Relaxed surfaces of Pt (Fm-3m)

Miller indices refer to the conventional cell with roughly a = 3.9 Å. A slab's termination, or an adsorbate's site, needn't be the most stable one. Unless it was free, the lattice is the bulk crystal's, which may come from another functional.

A (111) slab (Pt7), relaxed in r2SCAN:
7
Lattice="2.786 0 0 -1.393 2.4128 0 0 0 27.8687" pbc="T T F"
Pt 0 0 7.105
Pt 0 1.609 9.406
Pt 1.393 0.804 11.671
Pt 0 0 13.934
Pt 0 1.609 16.197
Pt 1.393 0.804 18.463
Pt 0 0 20.763

A (110) slab (Pt22), relaxed in r2SCAN:
22
Lattice="2.786 0 0 0 7.8801 0 0 0 29.5432" pbc="T T F"
Pt 0 7.837 7.356
Pt 1.393 1.964 8.452
Pt 1.393 5.842 8.478
Pt 0 3.897 9.691
Pt 0 7.869 10.032
Pt 1.393 2.028 11.281
Pt 1.393 5.82 11.258
Pt 0 0.008 12.695
Pt 0 3.926 12.67
Pt 1.393 5.883 14.039
Pt 1.393 1.995 14.104
Pt 0 7.855 15.439
Pt 0 3.967 15.504
Pt 1.393 1.962 16.848
Pt 1.393 5.924 16.873
Pt 0 4.03 18.285
Pt 0 7.822 18.263
Pt 1.393 1.982 19.511
Pt 1.393 5.953 19.852
Pt 0 0.006 21.091
Pt 0 4.008 21.065
Pt 1.393 2.013 22.187

A (331) slab (Pt17), relaxed in r2SCAN:
17
Lattice="2.786 0 0 1.393 6.072 0 0 0 28.6825" pbc="T T F"
Pt 2.786 0.133 7.305
Pt 1.393 2.298 7.95
Pt 2.786 4.42 8.795
Pt 2.786 0.619 9.903
Pt 1.393 2.898 10.699
Pt 2.786 5.077 11.646
Pt 2.786 1.277 12.519
Pt 1.393 3.515 13.453
Pt 2.786 5.752 14.341
Pt 2.786 1.918 15.23
Pt 1.393 4.156 16.164
Pt 1.393 0.356 17.037
Pt 2.786 2.535 17.984
Pt 1.393 4.814 18.779
Pt 1.393 1.013 19.888
Pt 2.786 3.135 20.733
Pt 1.393 5.3 21.378

A (211) slab (Pt19), relaxed in r2SCAN:
19
Lattice="2.786 0 0 0 6.8244 0 0 0 28.6967" pbc="T T F"
Pt 0 6.548 7.333
Pt 1.393 4.329 7.883
Pt 0 2.145 8.541
Pt 1.393 6.805 9.625
Pt 0 4.483 10.307
Pt 1.393 2.274 11.123
Pt 0 0.012 11.966
Pt 1.393 4.543 12.714
Pt 0 2.282 13.572
Pt 1.393 0 14.348
Pt 0 4.542 15.124
Pt 1.393 2.281 15.982
Pt 0 6.813 16.731
Pt 1.393 4.551 17.573
Pt 0 2.341 18.389
Pt 1.393 0.02 19.072
Pt 0 4.679 20.156
Pt 1.393 2.495 20.814
Pt 0 0.276 21.363
